Relaxed structures: F-43m InSb(110) on I-42d ZnSnP2(110)

3 cells of InSb(110) on 2 of ZnSnP2(110), with [1-1-2] along [1-10]; the film is strained by −0.2% and −0.4% in the plane and +0.3% along its normal. The learned potential PET-MAD placed the film on the substrate, for up to three pairs of terminations. DFT then relaxed up to 6 Å on each side of the interface, with the rest of the substrate held and the rest of the film rigid, and the same atoms of each slab alone.

The strained slab of F-43m InSb(110) alone (30 In and 30 Sb atoms), relaxed in r2SCAN+rVV10:
60
Lattice="4.5909 6.5062 0 -9.2205 6.5062 0 0 0 34.56" pbc="T T F"
Sb -7.534 7.278 6.598
Sb -2.931 7.278 6.598
Sb 1.674 7.279 6.598
In -0.615 2.15 7.424
In -5.233 8.656 7.424
In -0.629 8.656 7.425
In -7.522 5.943 9.107
In -2.918 5.942 9.107
In 1.686 5.943 9.107
Sb -5.22 4.295 9.22
Sb -0.616 4.295 9.22
Sb -5.233 10.801 9.22
In -0.614 2.62 11.493
Sb -7.532 7.494 11.494
Sb -2.929 7.494 11.494
Sb 1.675 7.494 11.494
In -5.231 9.126 11.493
In -0.627 9.126 11.493
Sb -5.224 4.241 13.808
Sb -0.62 4.241 13.808
In -7.526 5.873 13.808
In -2.922 5.873 13.808
In 1.682 5.873 13.808
Sb -5.237 10.747 13.808
In -0.614 2.62 16.123
Sb -7.532 7.494 16.123
Sb -2.929 7.494 16.123
Sb 1.675 7.494 16.123
In -5.231 9.126 16.123
In -0.627 9.126 16.123
Sb -5.224 4.241 18.438
Sb -0.62 4.241 18.438
In -7.526 5.873 18.437
In -2.922 5.873 18.437
In 1.682 5.873 18.437
Sb -5.237 10.747 18.438
In -0.614 2.62 20.752
Sb -7.532 7.494 20.752
Sb -2.929 7.494 20.752
Sb 1.675 7.494 20.752
In -5.231 9.126 20.752
In -0.627 9.126 20.752
Sb -5.224 4.241 23.067
Sb -0.62 4.241 23.067
In -7.526 5.873 23.067
In -2.922 5.873 23.067
In 1.682 5.873 23.067
Sb -5.237 10.747 23.067
Sb -7.523 7.539 25.349
Sb -2.919 7.539 25.349
Sb 1.684 7.539 25.349
In -0.606 2.673 25.441
In -5.222 9.179 25.441
In -0.618 9.179 25.441
In -7.515 5.397 27.135
In -2.912 5.397 27.135
In 1.692 5.397 27.135
Sb -5.213 4.029 27.95
Sb -0.609 4.029 27.95
Sb -5.226 10.536 27.95
